Relaxed structures from a DFT study of P on Ge's site at the 30° Shockley partial in Ge (Fd-3m)

They can include metastable forms and reference structures, such as a clean host or a free molecule. Learned potentials proposed many of the starting structures, and made any amorphous part.

The defect in the dipole's cell (Ge575P, charge -1), relaxed in r2SCAN:
576
Lattice="21.4749 -19.7064 0.976 20.3655 19.7064 -0.8394 0 0 16.0607" pbc="T T T"
Ge 12.515 9.421 -0.334
Ge 28.772 10.251 -0.281
Ge 17.223 6.146 -0.156
Ge 26.49 6.967 -0.195
Ge 26.472 9.415 -0.199
Ge 14.852 10.238 -0.207
Ge 14.883 12.709 -0.186
Ge 21.941 2.861 -0.051
Ge 17.279 3.687 -0.086
Ge 24.241 3.689 -0.084
Ge 24.185 6.143 -0.137
Ge 19.544 6.961 -0.129
Ge 19.526 9.419 -0.142
Ge 21.845 10.236 -0.141
Ge 21.855 12.694 -0.111
Ge 17.222 13.519 -0.117
Ge 24.17 13.514 -0.142
Ge 24.208 15.97 -0.072
Ge 17.286 15.981 -0.034
Ge 19.624 16.809 -0.013
Ge 19.747 -0.417 0.087
Ge 15.201 0.405 0.08
Ge 22.046 0.406 0.061
Ge 12.936 -0.431 0.165
Ge 12.972 -2.901 0.292
Ge 26.892 -2.862 0.254
Ge 29.329 -6.947 0.418
Ge 10.749 -6.302 0.46
Ge 31.663 -6.093 0.533
Ge 10.743 -3.895 0.461
Ge 31.656 -3.596 0.452
Ge 8.413 -7.025 0.583
Ge 6.144 -2.898 0.703
Ge 34.01 -2.83 0.912
Ge 6.2 -0.414 0.875
Ge 3.943 0.426 0.973
Ge 41.292 -0.426 1.108
Ge 39.008 0.424 1.167
Ge 4.23 2.883 1.189
Ge 6.597 3.684 1.269
Ge 34.249 -0.362 1.392
Ge 6.647 6.151 1.362
Ge 34.568 3.746 1.495
Ge 34.573 6.196 1.538
Ge 8.995 6.939 1.579
Ge 11.346 10.268 1.647
Ge 32.252 2.97 1.732
Ge 29.956 7.009 1.665
Ge 29.946 9.45 1.694
Ge 9.599 -0.653 1.797
Ge 11.436 2.807 1.757
Ge 13.754 3.669 1.843
Ge 27.701 3.711 1.849
Ge 13.71 6.135 1.753
Ge 27.662 6.162 1.8
Ge 16.038 6.96 1.836
Ge 16.03 9.425 1.814
Ge 25.313 10.23 1.819
Ge 25.315 12.678 1.845
Ge 18.458 2.863 1.944
Ge 25.412 2.869 1.922
Ge 20.769 3.683 1.946
Ge 20.71 6.139 1.887
Ge 23.023 6.958 1.873
Ge 23.002 9.412 1.863
Ge 18.358 10.239 1.863
Ge 18.377 12.701 1.893
Ge 20.703 13.519 1.908
Ge 30.14 -0.357 2.011
Ge 25.554 0.414 2.007
Ge 20.756 15.978 1.985
Ge 23.078 16.807 1.961
Ge 16.288 -0.42 2.14
Ge 23.253 -0.418 2.055
Ge 11.749 0.383 2.146
Ge 18.588 0.409 2.094
Ge 18.767 -16.813 2.185
Ge 21.089 -15.984 2.162
Ge 21.141 -13.525 2.24
Ge 21.067 -3.692 2.204
Ge 16.422 -2.876 2.227
Ge 23.379 -2.872 2.206
Ge 16.521 -12.698 2.303
Ge 23.468 -12.706 2.257
Ge 16.522 -10.245 2.329
Ge 23.486 -10.243 2.287
Ge 18.836 -9.424 2.287
Ge 25.816 -9.426 2.337
Ge 18.813 -6.968 2.277
Ge 25.809 -6.957 2.316
Ge 14.175 -6.165 2.349
Ge 21.127 -6.148 2.264
Ge 14.13 -3.712 2.297
Ge 28.099 -3.653 2.305
Ge 28.142 -6.128 2.4
Ge 9.584 -3.01 2.435
Ge 30.434 -2.802 2.408
P 32.246 0.665 2.383
Ge 30.493 -10.281 2.507
Ge 11.897 -9.458 2.454
Ge 11.884 -7.019 2.48
Ge 32.844 -6.953 2.575
Ge 7.258 -6.22 2.611
Ge 7.28 -3.781 2.656
Ge 35.191 -6.161 2.786
Ge 7.572 0.374 2.798
Ge 35.245 -3.691 2.885
Ge 37.611 -2.897 2.96
Ge 2.828 -0.428 2.975
Ge 0.543 0.417 3.036
Ge 37.889 -0.439 3.16
Ge 35.64 0.433 3.291
Ge 7.798 2.824 3.257
Ge 35.711 2.908 3.459
Ge 10.174 6.077 3.623
Ge 33.431 7.015 3.566
Ge 10.169 3.581 3.692
Ge 31.081 3.876 3.695
Ge 31.098 6.289 3.679
Ge 12.509 6.937 3.733
Ge 12.516 9.421 3.683
Ge 28.789 10.234 3.733
Ge 26.501 6.973 3.819
Ge 26.477 9.422 3.815
Ge 14.851 10.244 3.809
Ge 14.875 12.718 3.836
Ge 14.95 2.854 3.894
Ge 28.848 2.904 3.859
Ge 17.271 3.68 3.932
Ge 24.249 3.687 3.93
Ge 17.216 6.141 3.861
Ge 24.196 6.142 3.877
Ge 19.538 6.959 3.887
Ge 19.524 9.418 3.872
Ge 21.844 10.237 3.874
Ge 21.861 12.696 3.902
Ge 17.215 13.521 3.905
Ge 24.18 13.515 3.871
Ge 24.228 15.974 3.937
Ge 28.909 0.442 3.982
Ge 21.948 2.863 3.961
Ge 17.272 15.983 3.994
Ge 19.608 16.809 4.009
Ge 19.796 -0.414 4.089
Ge 26.645 -0.416 4.06
Ge 15.074 0.401 4.129
Ge 22.095 0.409 4.063
Ge 22.218 -16.819 4.161
Ge 17.649 -15.972 4.222
Ge 24.557 -15.991 4.183
Ge 17.595 -3.696 4.233
Ge 24.56 -3.694 4.236
Ge 19.897 -2.869 4.202
Ge 12.767 -0.458 4.242
Ge 17.675 -13.517 4.29
Ge 24.619 -13.529 4.267
Ge 19.991 -12.699 4.259
Ge 26.958 -12.717 4.335
Ge 19.997 -10.241 4.29
Ge 15.37 -9.422 4.348
Ge 22.317 -9.425 4.292
Ge 15.348 -6.973 4.342
Ge 22.297 -6.967 4.279
Ge 24.619 -6.152 4.307
Ge 17.653 -6.15 4.287
Ge 12.973 -2.904 4.315
Ge 26.875 -2.862 4.275
Ge 13.07 -10.261 4.429
Ge 26.986 -10.247 4.358
Ge 29.338 -6.949 4.434
Ge 29.325 -9.433 4.487
Ge 10.701 -6.172 4.485
Ge 31.676 -6.1 4.545
Ge 10.685 -3.71 4.494
Ge 31.701 -3.608 4.476
Ge 8.41 -7.024 4.6
Ge 6.186 -2.927 4.708
Ge 6.398 -0.462 4.821
Ge 34.083 -2.872 4.901
Ge 4.095 0.406 4.938
Ge 32.319 0.641 4.932
Ge 34.46 -0.437 5.243
Ge 41.219 -0.426 5.166
Ge 38.929 0.416 5.24
Ge 4.252 2.875 5.193
Ge 6.612 3.675 5.265
Ge 6.656 6.146 5.366
Ge 34.592 3.794 5.481
Ge 34.595 6.228 5.549
Ge 32.298 3.004 5.589
Ge 9.001 6.937 5.59
Ge 29.954 7.008 5.732
Ge 29.947 9.448 5.734
Ge 11.346 10.268 5.663
Ge 11.404 2.791 5.788
Ge 13.7 6.123 5.774
Ge 27.657 6.166 5.823
Ge 16.027 9.42 5.827
Ge 25.311 10.226 5.836
Ge 30.247 -0.379 5.897
Ge 25.406 2.87 5.947
Ge 13.735 3.651 5.865
Ge 27.691 3.716 5.869
Ge 20.713 6.14 5.899
Ge 16.031 6.953 5.852
Ge 23.025 6.957 5.885
Ge 23 9.411 5.876
Ge 18.357 10.234 5.878
Ge 18.381 12.696 5.905
Ge 25.309 12.675 5.866
Ge 20.707 13.518 5.919
Ge 18.463 2.865 5.956
Ge 20.772 3.684 5.959
Ge 20.765 15.977 5.993
Ge 23.089 16.808 5.967
Ge 16.325 -0.422 6.104
Ge 23.23 -0.417 6.102
Ge 18.615 0.41 6.076
Ge 25.523 0.415 6.072
Ge 18.754 -16.818 6.214
Ge 21.079 -15.986 6.186
Ge 21.066 -3.69 6.221
Ge 16.427 -2.877 6.233
Ge 23.376 -2.871 6.225
Ge 21.134 -13.526 6.26
Ge 16.537 -12.678 6.313
Ge 23.46 -12.704 6.275
Ge 16.531 -10.23 6.344
Ge 23.482 -10.243 6.303
Ge 18.842 -9.416 6.304
Ge 18.815 -6.962 6.297
Ge 25.808 -6.961 6.33
Ge 21.127 -6.146 6.282
Ge 14.137 -3.716 6.317
Ge 28.103 -3.662 6.315
Ge 11.579 0.359 6.271
Ge 11.898 -9.463 6.442
Ge 25.813 -9.428 6.354
Ge 11.889 -7.026 6.442
Ge 14.181 -6.168 6.356
Ge 28.141 -6.134 6.41
Ge 30.437 -2.808 6.397
Ge 30.494 -10.283 6.522
Ge 32.84 -6.952 6.598
Ge 7.249 -6.226 6.633
Ge 9.55 -2.999 6.585
Ge 7.256 -3.789 6.704
Ge 35.184 -6.16 6.818
Ge 35.236 -3.691 6.928
Ge 2.893 -0.425 6.93
Ge 7.387 0.411 6.924
Ge 37.59 -2.886 6.989
Ge 0.606 0.417 7.004
Ge 37.729 -0.416 7.232
Ge 9.528 -0.647 7.26
Ge 7.762 2.845 7.291
Ge 35.425 0.461 7.358
Ge 35.655 2.923 7.475
Ge 10.165 6.081 7.642
Ge 33.434 7.019 7.581
Ge 10.15 3.588 7.715
Ge 31.149 3.697 7.691
Ge 31.144 6.162 7.691
Ge 12.515 9.421 7.698
Ge 28.773 10.248 7.747
Ge 12.503 6.938 7.751
Ge 26.49 6.967 7.838
Ge 26.472 9.415 7.831
Ge 14.853 10.237 7.825
Ge 14.884 12.706 7.848
Ge 29.071 0.455 7.937
Ge 14.966 2.853 7.905
Ge 28.861 2.898 7.862
Ge 17.279 3.688 7.945
Ge 24.24 3.688 7.949
Ge 17.223 6.147 7.875
Ge 24.186 6.142 7.894
Ge 19.544 6.961 7.902
Ge 19.525 9.42 7.889
Ge 21.845 10.236 7.891
Ge 21.854 12.695 7.92
Ge 17.222 13.52 7.914
Ge 24.169 13.515 7.889
Ge 26.766 -0.413 8.049
Ge 21.94 2.861 7.979
Ge 17.287 15.981 7.999
Ge 24.207 15.971 7.959
Ge 19.624 16.81 8.018
Ge 19.749 -0.416 8.116
Ge 15.201 0.405 8.111
Ge 22.048 0.406 8.09
Ge 22.233 -16.819 8.17
Ge 17.615 -15.98 8.241
Ge 24.57 -15.993 8.187
Ge 24.567 -3.688 8.248
Ge 19.89 -2.871 8.218
Ge 12.936 -0.431 8.196
Ge 17.663 -13.521 8.308
Ge 24.625 -13.532 8.275
Ge 19.982 -12.703 8.277
Ge 26.965 -12.726 8.345
Ge 19.997 -10.244 8.306
Ge 22.317 -9.426 8.309
Ge 22.301 -6.966 8.294
Ge 17.643 -6.148 8.304
Ge 24.623 -6.149 8.321
Ge 17.587 -3.692 8.25
Ge 12.972 -2.901 8.323
Ge 26.889 -2.865 8.285
Ge 26.987 -10.253 8.371
Ge 13.053 -10.241 8.447
Ge 15.364 -9.426 8.365
Ge 15.337 -6.976 8.361
Ge 29.324 -9.434 8.501
Ge 29.331 -6.95 8.45
Ge 10.749 -6.302 8.49
Ge 10.743 -3.896 8.491
Ge 31.675 -3.595 8.493
Ge 8.414 -7.027 8.612
Ge 31.665 -6.09 8.563
Ge 6.144 -2.899 8.735
Ge 34.043 -2.839 8.931
Ge 6.198 -0.414 8.906
Ge 3.939 0.425 9.004
Ge 41.286 -0.425 9.136
Ge 39 0.421 9.197
Ge 4.229 2.882 9.22
Ge 6.596 3.684 9.3
Ge 34.264 -0.389 9.381
Ge 6.646 6.151 9.392
Ge 34.56 3.776 9.525
Ge 34.586 6.213 9.568
Ge 8.995 6.938 9.61
Ge 32.259 2.997 9.744
Ge 29.957 7.009 9.698
Ge 29.947 9.448 9.723
Ge 11.346 10.269 9.677
Ge 9.598 -0.654 9.828
Ge 11.436 2.807 9.787
Ge 13.711 6.135 9.784
Ge 27.665 6.159 9.83
Ge 16.029 9.427 9.847
Ge 13.754 3.669 9.874
Ge 27.706 3.707 9.883
Ge 20.712 6.138 9.918
Ge 16.038 6.962 9.868
Ge 23.024 6.957 9.905
Ge 23.003 9.411 9.893
Ge 18.358 10.241 9.895
Ge 25.314 10.23 9.85
Ge 18.376 12.702 9.924
Ge 25.316 12.678 9.875
Ge 20.702 13.52 9.939
Ge 30.09 -0.395 10.028
Ge 25.552 0.412 10.04
Ge 18.459 2.863 9.975
Ge 25.415 2.867 9.952
Ge 20.77 3.682 9.978
Ge 20.755 15.979 10.017
Ge 23.076 16.807 9.992
Ge 23.253 -0.418 10.086
Ge 18.592 0.409 10.126
Ge 18.763 -16.815 10.217
Ge 21.085 -15.987 10.193
Ge 21.068 -3.69 10.234
Ge 23.379 -2.872 10.236
Ge 16.291 -0.42 10.171
Ge 11.749 0.382 10.177
Ge 21.139 -13.528 10.271
Ge 16.528 -12.684 10.334
Ge 23.465 -12.71 10.287
Ge 23.482 -10.249 10.318
Ge 18.84 -9.418 10.318
Ge 18.816 -6.964 10.307
Ge 25.8 -6.97 10.346
Ge 21.129 -6.146 10.294
Ge 14.131 -3.711 10.327
Ge 28.084 -3.681 10.336
Ge 16.423 -2.875 10.258
Ge 16.528 -10.235 10.36
Ge 25.81 -9.434 10.367
Ge 14.176 -6.164 10.379
Ge 28.128 -6.146 10.429
Ge 30.4 -2.819 10.423
Ge 32.238 0.64 10.373
Ge 30.493 -10.282 10.538
Ge 11.898 -9.457 10.486
Ge 11.884 -7.019 10.511
Ge 9.584 -3.011 10.466
Ge 32.844 -6.952 10.606
Ge 7.259 -6.224 10.642
Ge 7.281 -3.784 10.687
Ge 35.192 -6.163 10.821
Ge 7.571 0.374 10.828
Ge 35.247 -3.697 10.916
Ge 37.611 -2.894 10.992
Ge 2.823 -0.427 11.007
Ge 0.535 0.416 11.068
Ge 37.892 -0.436 11.202
Ge 35.64 0.408 11.3
Ge 7.799 2.824 11.287
Ge 35.699 2.89 11.474
Ge 33.43 7.017 11.595
Ge 10.169 3.581 11.722
Ge 31.094 3.887 11.715
Ge 10.174 6.077 11.653
Ge 31.095 6.292 11.718
Ge 12.515 9.423 11.714
Ge 12.509 6.938 11.764
Ge 26.504 6.972 11.848
Ge 26.478 9.421 11.845
Ge 14.85 10.247 11.845
Ge 28.792 10.228 11.767
Ge 14.95 2.853 11.925
Ge 28.866 2.893 11.883
Ge 17.216 6.14 11.891
Ge 24.199 6.14 11.908
Ge 19.538 6.958 11.918
Ge 19.525 9.418 11.903
Ge 21.845 10.237 11.904
Ge 14.872 12.723 11.872
Ge 21.862 12.696 11.932
Ge 17.214 13.523 11.938
Ge 24.18 13.515 11.901
Ge 28.9 0.425 12.008
Ge 21.95 2.863 11.992
Ge 17.272 3.679 11.963
Ge 24.252 3.685 11.961
Ge 17.27 15.984 12.025
Ge 24.228 15.973 11.968
Ge 19.606 16.81 12.042
Ge 19.801 -0.413 12.122
Ge 26.639 -0.415 12.1
Ge 22.102 0.409 12.098
Ge 22.215 -16.82 12.192
Ge 17.634 -15.977 12.249
Ge 24.555 -15.992 12.214
Ge 19.899 -2.869 12.232
Ge 15.075 0.401 12.159
Ge 17.673 -13.521 12.319
Ge 24.618 -13.531 12.297
Ge 19.988 -12.701 12.289
Ge 19.995 -10.243 12.321
Ge 22.315 -9.427 12.323
Ge 22.294 -6.969 12.31
Ge 24.615 -6.154 12.337
Ge 17.654 -6.148 12.317
Ge 17.597 -3.695 12.263
Ge 24.557 -3.696 12.267
Ge 12.974 -2.905 12.346
Ge 26.87 -2.864 12.303
Ge 12.768 -0.459 12.273
Ge 26.957 -12.718 12.366
Ge 26.985 -10.248 12.388
Ge 15.37 -9.42 12.378
Ge 15.349 -6.971 12.373
Ge 13.071 -10.26 12.46
Ge 29.324 -9.434 12.517
Ge 29.335 -6.95 12.462
Ge 10.702 -6.174 12.516
Ge 10.685 -3.711 12.524
Ge 31.688 -3.6 12.494
Ge 8.412 -7.029 12.632
Ge 31.672 -6.093 12.572
Ge 6.187 -2.928 12.738
Ge 34.074 -2.858 12.921
Ge 6.397 -0.462 12.851
Ge 32.31 0.632 12.932
Ge 4.094 0.406 12.968
Ge 41.217 -0.426 13.206
Ge 4.253 2.875 13.224
Ge 34.445 -0.425 13.275
Ge 38.926 0.417 13.279
Ge 6.612 3.676 13.295
Ge 6.657 6.147 13.397
Ge 34.583 3.784 13.499
Ge 32.295 2.98 13.612
Ge 34.594 6.219 13.574
Ge 9.002 6.939 13.62
Ge 11.345 10.272 13.693
Ge 11.404 2.79 13.817
Ge 13.7 6.122 13.804
Ge 29.957 7.003 13.772
Ge 29.949 9.444 13.773
Ge 30.265 -0.371 13.925
Ge 13.736 3.651 13.894
Ge 27.698 3.713 13.884
Ge 20.714 6.139 13.929
Ge 27.659 6.163 13.853
Ge 16.031 6.952 13.882
Ge 23.026 6.957 13.914
Ge 16.027 9.419 13.858
Ge 23.001 9.41 13.906
Ge 18.358 10.234 13.908
Ge 25.312 10.226 13.865
Ge 18.382 12.696 13.935
Ge 25.31 12.674 13.896
Ge 20.708 13.517 13.949
Ge 18.464 2.864 13.986
Ge 25.411 2.869 13.978
Ge 20.773 3.683 13.989
Ge 20.765 15.976 14.023
Ge 23.09 16.808 13.997
Ge 16.326 -0.422 14.135
Ge 23.237 -0.417 14.142
Ge 18.616 0.41 14.106
Ge 25.532 0.415 14.114
Ge 18.75 -16.818 14.24
Ge 21.076 -15.986 14.216
Ge 21.133 -13.527 14.29
Ge 16.534 -12.68 14.341
Ge 23.459 -12.705 14.306
Ge 23.482 -10.243 14.333
Ge 18.841 -9.417 14.335
Ge 18.815 -6.963 14.328
Ge 21.127 -6.146 14.313
Ge 14.137 -3.716 14.348
Ge 21.067 -3.69 14.253
Ge 28.099 -3.663 14.342
Ge 16.428 -2.878 14.264
Ge 23.377 -2.871 14.256
Ge 11.579 0.358 14.3
Ge 16.53 -10.232 14.374
Ge 25.812 -9.428 14.384
Ge 25.807 -6.962 14.36
Ge 14.181 -6.169 14.388
Ge 28.138 -6.134 14.438
Ge 30.427 -2.8 14.418
Ge 11.899 -9.465 14.473
Ge 11.889 -7.028 14.474
Ge 30.494 -10.281 14.552
Ge 32.837 -6.947 14.624
Ge 9.55 -2.999 14.615
Ge 7.25 -6.227 14.663
Ge 7.257 -3.79 14.734
Ge 35.178 -6.145 14.853
Ge 35.222 -3.667 14.955
Ge 37.584 -2.884 15.022
Ge 2.897 -0.425 14.962
Ge 0.61 0.417 15.036
Ge 7.387 0.411 14.954
Ge 9.528 -0.647 15.29
Ge 37.724 -0.416 15.282
Ge 7.762 2.845 15.321
Ge 35.41 0.463 15.381
Ge 35.656 2.92 15.491
Ge 33.435 7.012 15.607
Ge 10.15 3.588 15.745
Ge 31.155 3.67 15.706
Ge 10.165 6.081 15.672
Ge 31.151 6.146 15.735
Ge 12.503 6.938 15.78
Ge 14.966 2.853 15.935
Ge 28.857 2.905 15.889
Ge 29.104 0.468 15.956
Ge 26.791 -0.41 16.095
Ge 22.233 -16.818 16.199
Ge 24.57 -15.992 16.218
Ge 19.889 -2.871 16.249
Ge 17.616 -15.981 16.27
Ge 17.661 -13.523 16.336
Ge 24.626 -13.53 16.305
Ge 19.981 -12.703 16.308
Ge 19.996 -10.244 16.336
Ge 22.317 -9.425 16.339
Ge 22.302 -6.965 16.325
Ge 17.642 -6.149 16.335
Ge 17.587 -3.694 16.281
Ge 24.568 -3.686 16.28
Ge 26.965 -12.724 16.375
Ge 26.988 -10.252 16.401
Ge 15.364 -9.429 16.395
Ge 15.337 -6.979 16.392
Ge 24.626 -6.146 16.352
Ge 13.053 -10.246 16.478
Ge 29.323 -9.433 16.532
